Relaxed point defects in AgAlTeS (Cc)

Each is one defect in a periodic cell, named by the atoms that it adds and removes. Nearby atoms may have rearranged, and its site needn't be the most stable one. Unless it was free, the lattice is the bulk crystal's, which may come from another functional.

Al in place of one Ag atom (Ag11Al13S12Te12, charge +2), loosely relaxed in r2SCAN+rVV10:
48
Lattice="4.005 8.5352 -5.5543 -4.005 8.5352 5.5543 8.7496 -4.2676 5.5734" pbc="T T T"
Te 4.413 7.455 -4.184
Al 2.298 11.79 -2.757
Al 6.673 7.661 -2.722
S 2.162 5.124 -1.426
Te 6.73 5.413 -1.427
S 6.402 9.45 -1.377
S 2.179 13.621 -1.397
Te 2.411 9.647 -1.331
Al 0.322 5.141 -0.11
Ag 4.302 5.562 -0.053
Al 0.328 13.689 -0.085
Al 0.094 1.146 -0.011
Ag -0.02 9.778 0.029
Al 8.873 5.219 0.069
Al 4.631 9.478 0.057
S 0.084 3.146 1.21
Te 4.634 3.133 1.324
Te 0.38 7.287 1.349
S 8.649 3.383 1.372
Te 8.879 7.419 1.407
S 4.4 7.656 1.391
Te 4.69 11.69 1.447
S 0.144 11.967 1.398
Ag 2.217 2.979 2.683
Al 2.577 7.547 2.745
Al -1.732 11.932 2.672
Ag 6.554 -1.315 2.786
Ag 10.722 3.031 2.799
Al 6.831 3.326 2.751
Ag -1.983 7.201 2.766
Ag 6.467 7.216 2.796
Ag 2.254 11.516 2.774
Al 6.928 11.848 2.783
Te 6.865 1.108 4.125
Te 2.624 5.341 4.113
S 2.29 9.356 4.108
Te -1.716 9.669 4.135
S 6.66 5.093 4.168
Te 6.868 9.665 4.169
S 6.865 13.672 4.327
Al 4.83 5.151 5.502
Ag 4.391 9.834 5.478
Ag 4.498 1.29 5.551
Ag 0.274 5.513 5.555
Al 0.586 9.433 5.591
Te 4.855 7.396 6.837
S 4.691 3.399 6.951
S 0.41 7.641 6.952

Al in place of one Ag atom (Ag11Al13S12Te12, charge +1, atomic moments summing to 0.4 μB), relaxed in r2SCAN+rVV10:
48
Lattice="4.005 8.5352 -5.5543 -4.005 8.5352 5.5543 8.7496 -4.2676 5.5734" pbc="T T T"
Te 4.467 7.27 -4.209
Al 6.649 7.589 -2.754
Al 2.364 11.852 -2.828
S 2.165 5.148 -1.437
Te 6.719 5.383 -1.405
S 6.388 9.393 -1.409
Te 2.422 9.663 -1.438
S 2.17 13.612 -1.405
Al 0.354 5.287 -0.084
Al 8.901 5.185 0.021
Ag 4.281 5.552 -0.05
Al 4.596 9.449 -0.002
Al 0.353 13.582 -0.045
Al -0.114 1.209 0.267
Te 4.634 3.128 1.323
S 0.186 3.443 1.292
S 8.663 3.377 1.366
Te 0.358 7.425 1.385
Te 8.914 7.396 1.365
S 4.385 7.656 1.378
Te 4.674 11.648 1.391
S 0.127 11.855 1.423
Ag 2.257 2.979 2.745
Ag 10.781 3.017 2.733
Al 6.836 3.331 2.727
Al 6.901 11.82 2.747
Al -1.729 11.875 2.745
Ag 6.563 -1.313 2.795
Ag 6.494 7.247 2.764
Ag -2.011 7.252 2.832
Al 2.576 7.584 2.756
Ag 2.268 11.509 2.78
Te 6.899 1.137 4.117
S 6.644 5.107 4.13
Te 2.632 5.377 4.13
S 2.297 9.365 4.153
Te 6.898 9.641 4.167
S 6.797 13.621 4.225
Te -1.821 9.683 4.272
Ag 4.497 1.262 5.514
Al 4.84 5.155 5.509
Ag 8.747 5.52 5.515
Ag 4.432 9.817 5.485
Ag 0.26 5.517 5.555
Al 0.533 9.428 5.579
S 4.685 3.376 6.924
Te 4.88 7.384 6.859
S 0.42 7.639 6.96
